Relaxed structures from a DFT study of a vacancy of C next to interstitial H in SiC (P63mc); 4H polytype

They can include metastable forms, forms that only their symmetry keeps from distorting, and reference structures, such as a clean host or a free molecule. Many lattices were held, and may come from another functional. Learned potentials proposed many of the starting structures, and made any amorphous part.

A supercell with the defect (47 C, 1 H and 48 Si atoms, charge +3), relaxed in r2SCAN:
96
Lattice="9.2337 5.3311 0 -9.2337 5.3311 0 0 5.3311 10.0772" pbc="T T T"
Si -1.538 2.689 0.013
Si 1.537 2.684 0.01
Si -6.136 5.314 0.018
Si -3.081 5.334 -0.001
Si 3.078 5.331 0
Si 6.132 5.312 0.02
Si -4.623 7.993 0.008
Si -1.558 7.994 0.008
Si 1.558 7.994 0.008
Si 4.62 7.994 0.01
Si 0 10.657 0.006
C -1.541 2.656 1.891
C 1.54 2.654 1.889
C -6.157 5.33 1.895
C -3.086 5.332 1.888
C 0 5.329 1.912
C 3.084 5.331 1.889
C 6.156 5.33 1.895
C -4.619 7.995 1.892
C -1.547 8.001 1.888
C 1.546 8.001 1.887
C 4.617 7.995 1.893
C -0.001 10.661 1.881
Si 0 1.771 2.519
Si -4.62 4.437 2.522
Si -1.567 4.428 2.477
Si 1.567 4.425 2.477
Si 4.62 4.437 2.522
Si -6.15 7.103 2.523
Si -3.085 7.109 2.516
Si 0 7.137 2.475
Si 3.084 7.108 2.517
Si 6.15 7.104 2.523
Si -1.541 9.776 2.52
Si 1.541 9.776 2.52
C -1.556 4.432 4.412
C 1.558 4.429 4.412
C -6.158 7.107 4.417
C -3.082 7.11 4.412
C 0 7.125 4.41
C 3.082 7.11 4.413
C 6.16 7.109 4.417
C -4.618 9.775 4.417
C -1.537 9.769 4.415
C 1.537 9.768 4.414
C 4.62 9.774 4.418
C 0.001 12.432 4.413
Si 0.002 5.327 4.59
Si -3.092 5.347 5.021
Si 3.092 5.346 5.022
Si -7.699 7.976 5.029
Si -4.624 8.001 5.033
Si -1.559 8 5.019
Si 1.557 7.999 5.02
Si 4.624 8 5.034
Si 7.7 7.978 5.028
Si -3.076 10.664 5.028
Si 0 10.654 5.036
Si 3.076 10.661 5.028
C -4.621 7.998 6.926
C -1.523 7.992 6.915
C 1.515 7.985 6.915
C 4.619 7.997 6.926
C -6.161 10.652 6.916
C -3.073 10.668 6.92
C -0.001 10.659 6.928
C 3.067 10.658 6.921
C 6.16 10.653 6.917
C -1.54 13.349 6.919
C 1.541 13.339 6.921
H 0.076 5.118 7.15
Si 1.738 6.323 7.645
Si -6.151 8.879 7.574
Si -3.103 8.903 7.57
Si -0.001 8.896 7.577
Si 3.096 8.895 7.57
Si 6.148 8.88 7.575
Si -1.535 11.54 7.568
Si 1.535 11.535 7.567
Si -4.594 11.563 7.568
Si 4.585 11.562 7.57
Si 0.005 14.077 7.618
Si -1.779 6.353 7.66
C -1.545 6.221 9.457
C 1.54 6.218 9.458
C -6.152 8.884 9.456
C -3.078 8.887 9.454
C -0.001 8.89 9.461
C 3.074 8.885 9.454
C 6.149 8.884 9.457
C -4.62 11.551 9.453
C -1.54 11.555 9.458
C 1.537 11.554 9.457
C 4.616 11.55 9.455
C -0.001 14.217 9.457
Si 0 10.67 10.076

A supercell with the defect (47 C, 1 H and 48 Si atoms, charge +3), relaxed in HSE06:
96
Lattice="9.2337 5.3311 0 -9.2337 5.3311 0 0 5.3311 10.0772" pbc="T T T"
Si -1.538 2.688 0.014
Si 1.538 2.685 0.012
Si -6.134 5.314 0.019
Si 0 5.339 0
Si 3.078 5.333 0
Si 6.133 5.313 0.02
Si -4.622 7.994 0.008
Si -1.556 7.994 0.007
Si 1.556 7.994 0.007
Si 4.62 7.994 0.009
Si 0 10.657 0.004
C -1.541 2.655 1.892
C 1.54 2.654 1.89
C -6.156 5.33 1.896
C -3.086 5.332 1.888
C 0 5.329 1.915
C 3.085 5.331 1.889
C 6.156 5.33 1.896
C -4.619 7.995 1.893
C -1.547 8.001 1.888
C 1.546 8.001 1.888
C 4.618 7.995 1.893
C -0.001 10.662 1.88
Si 0 1.771 2.519
Si -4.62 4.437 2.522
Si -1.568 4.427 2.478
Si 1.569 4.425 2.478
Si 4.62 4.437 2.522
Si -6.149 7.103 2.523
Si -3.084 7.109 2.516
Si 0 7.138 2.476
Si 3.084 7.108 2.517
Si 6.15 7.103 2.523
Si -1.541 9.776 2.52
Si 1.541 9.776 2.519
C -1.556 4.431 4.413
C 1.558 4.429 4.412
C -6.158 7.107 4.417
C -3.082 7.11 4.413
C 0 7.125 4.412
C 3.082 7.109 4.413
C 6.159 7.108 4.417
C -4.618 9.774 4.417
C -1.537 9.769 4.415
C 1.537 9.768 4.414
C 4.62 9.774 4.418
C 0.001 12.432 4.413
Si 0.001 5.326 4.586
Si -3.092 5.347 5.021
Si 3.092 5.346 5.021
Si -7.699 7.976 5.029
Si -4.624 8 5.033
Si -1.558 8 5.019
Si 1.557 7.999 5.019
Si 4.624 8 5.034
Si 7.7 7.977 5.028
Si -3.076 10.663 5.027
Si 0 10.654 5.036
Si 3.076 10.661 5.027
C -4.621 7.998 6.926
C -1.522 7.991 6.916
C 1.516 7.986 6.915
C 4.619 7.998 6.926
C -6.159 10.652 6.915
C -3.071 10.666 6.92
C -0.001 10.658 6.928
C 3.067 10.659 6.92
C 6.158 10.653 6.917
C -1.541 13.347 6.92
C 1.541 13.34 6.922
H 0.041 5.096 7.133
Si -6.151 8.879 7.574
Si -3.102 8.903 7.57
Si -0.001 8.896 7.579
Si 3.098 8.898 7.57
Si 6.149 8.88 7.575
Si -1.534 11.541 7.568
Si 1.534 11.537 7.567
Si -4.589 11.563 7.567
Si 4.583 11.563 7.569
Si 0.003 14.082 7.615
Si 1.763 6.338 7.654
Si -1.788 6.356 7.664
C -1.544 6.221 9.458
C 1.541 6.219 9.458
C -6.152 8.885 9.456
C -3.078 8.887 9.454
C -0.001 8.889 9.463
C 3.075 8.886 9.454
C 6.15 8.885 9.457
C -4.619 11.552 9.452
C -1.539 11.555 9.458
C 1.537 11.555 9.457
C 4.616 11.551 9.454
C -0.001 14.218 9.457
Si -3.08 10.665 10.076

A supercell with the defect (47 C, 1 H and 48 Si atoms, charge +3), relaxed in PBEsol:
96
Lattice="9.2337 5.3311 0 -9.2337 5.3311 0 0 5.3311 10.0772" pbc="T T T"
Si -1.537 2.687 0.012
Si 1.536 2.679 0.007
Si -6.141 5.316 0.014
Si 0 5.337 0.001
Si 3.078 5.328 0
Si 6.135 5.312 0.018
Si -4.625 7.991 0.007
Si -1.562 7.992 0.01
Si 1.562 7.991 0.01
Si 4.621 7.993 0.009
Si 0.001 10.659 0.011
C -1.541 2.654 1.893
C 1.54 2.652 1.89
C -6.158 5.329 1.895
C -3.086 5.331 1.888
C 0 5.328 1.911
C 3.084 5.33 1.889
C 6.156 5.329 1.894
C -4.619 7.994 1.892
C -1.548 8 1.89
C 1.546 8 1.889
C 4.617 7.994 1.893
C -0.002 10.658 1.885
Si 0.001 1.769 2.518
Si -4.621 4.436 2.521
Si -1.564 4.429 2.479
Si 1.564 4.425 2.48
Si 4.62 4.436 2.521
Si -6.15 7.101 2.522
Si -3.085 7.107 2.517
Si 0 7.133 2.479
Si 3.084 7.106 2.518
Si 6.149 7.103 2.522
Si -1.542 9.775 2.522
Si 1.542 9.775 2.521
C -1.557 4.43 4.416
C 1.56 4.426 4.415
C -6.157 7.106 4.416
C -3.082 7.109 4.412
C 0 7.128 4.413
C 3.082 7.109 4.412
C 6.158 7.108 4.416
C -4.617 9.773 4.415
C -1.538 9.77 4.415
C 1.538 9.769 4.414
C 4.619 9.772 4.417
C 0.001 12.43 4.412
Si 0.003 5.328 4.621
Si -3.094 5.345 5.021
Si 3.093 5.344 5.024
Si -7.698 7.973 5.025
Si -4.623 8 5.033
Si -1.559 8.002 5.02
Si 1.557 8.001 5.023
Si 4.622 7.999 5.034
Si 7.699 7.976 5.022
Si -3.077 10.664 5.028
Si 0 10.654 5.036
Si 3.077 10.66 5.028
C -4.619 7.996 6.925
C -1.523 7.995 6.913
C 1.514 7.987 6.915
C 4.615 7.995 6.924
C -6.167 10.65 6.915
C 6.164 10.649 6.916
C -3.077 10.669 6.92
C -0.001 10.661 6.927
C 3.07 10.657 6.92
C 1.543 13.339 6.918
C -1.544 13.35 6.915
H 0.127 5.289 7.138
Si 1.683 6.297 7.625
Si -6.147 8.881 7.573
Si -3.099 8.899 7.57
Si -0.001 8.897 7.575
Si 3.089 8.887 7.569
Si 6.142 8.878 7.576
Si -1.538 11.535 7.57
Si 1.537 11.53 7.569
Si -4.606 11.56 7.567
Si 4.592 11.561 7.57
Si 0.004 14.032 7.631
Si -1.752 6.342 7.651
C -1.541 6.218 9.459
C 1.535 6.215 9.458
C -6.151 8.884 9.456
C -3.077 8.885 9.454
C -0.001 8.889 9.46
C 3.073 8.883 9.453
C 6.148 8.883 9.457
C -4.622 11.55 9.451
C 4.617 11.549 9.454
C -1.541 11.554 9.458
C 1.538 11.553 9.457
C -0.001 14.216 9.458
Si -3.084 10.663 10.076

A supercell with the defect (47 C, 1 H and 48 Si atoms, charge +3), relaxed in RPBE:
96
Lattice="9.2337 5.3311 0 -9.2337 5.3311 0 0 5.3311 10.0772" pbc="T T T"
Si -1.537 2.689 0.013
Si 1.536 2.678 0.007
Si -6.142 5.317 0.014
Si 0 5.338 0
Si 3.077 5.329 -0.001
Si 6.133 5.312 0.019
Si -4.625 7.991 0.006
Si -1.561 7.993 0.009
Si 1.56 7.993 0.009
Si 4.62 7.993 0.009
Si 0.001 10.659 0.011
C -1.541 2.654 1.893
C 1.539 2.652 1.89
C -6.158 5.329 1.895
C -3.087 5.332 1.888
C -0.001 5.329 1.913
C 3.084 5.33 1.889
C 6.156 5.33 1.895
C -4.62 7.994 1.892
C -1.548 8.001 1.889
C 1.546 8 1.889
C 4.617 7.994 1.893
C -0.003 10.659 1.885
Si 0 1.77 2.519
Si -4.621 4.437 2.521
Si -1.566 4.429 2.479
Si 1.565 4.424 2.48
Si 4.619 4.437 2.522
Si -6.15 7.102 2.522
Si -3.085 7.108 2.516
Si 0 7.135 2.479
Si 3.084 7.107 2.518
Si 6.149 7.103 2.523
Si -1.542 9.776 2.522
Si 1.541 9.776 2.521
C -1.558 4.431 4.416
C 1.56 4.427 4.415
C -6.157 7.106 4.416
C -3.083 7.11 4.411
C -0.001 7.128 4.413
C 3.081 7.109 4.412
C 6.158 7.109 4.416
C -4.617 9.774 4.416
C -1.538 9.77 4.416
C 1.537 9.769 4.414
C 4.618 9.773 4.417
C 0 12.431 4.412
Si 0.002 5.328 4.606
Si -3.094 5.346 5.02
Si 3.093 5.344 5.024
Si -7.699 7.974 5.026
Si -4.624 8 5.032
Si -1.56 8.001 5.019
Si 1.556 8 5.023
Si 4.622 7.999 5.034
Si 7.7 7.977 5.024
Si -3.077 10.664 5.028
Si 0 10.654 5.036
Si 3.076 10.66 5.028
C -4.619 7.996 6.925
C -1.523 7.995 6.913
C 1.51 7.981 6.915
C 4.615 7.996 6.925
C -6.166 10.649 6.915
C 6.163 10.648 6.915
C -3.076 10.671 6.921
C -0.001 10.661 6.927
C 3.068 10.655 6.921
C 1.544 13.339 6.918
C -1.541 13.356 6.916
H 0.166 5.241 7.149
Si 1.678 6.288 7.623
Si -6.147 8.88 7.573
Si -3.101 8.901 7.57
Si -0.001 8.897 7.576
Si 3.087 8.884 7.569
Si 6.143 8.879 7.576
Si -1.536 11.539 7.57
Si 1.536 11.532 7.569
Si -4.606 11.56 7.567
Si 4.589 11.56 7.57
Si 0.009 14.052 7.626
Si -1.768 6.35 7.657
C -1.542 6.219 9.459
C 1.534 6.214 9.457
C -6.152 8.884 9.455
C -3.078 8.886 9.454
C -0.002 8.89 9.461
C 3.072 8.883 9.453
C 6.148 8.883 9.456
C 4.616 11.549 9.454
C -4.623 11.55 9.451
C -1.541 11.555 9.458
C 1.537 11.554 9.457
C -0.001 14.218 9.457
Si -3.084 10.665 10.075
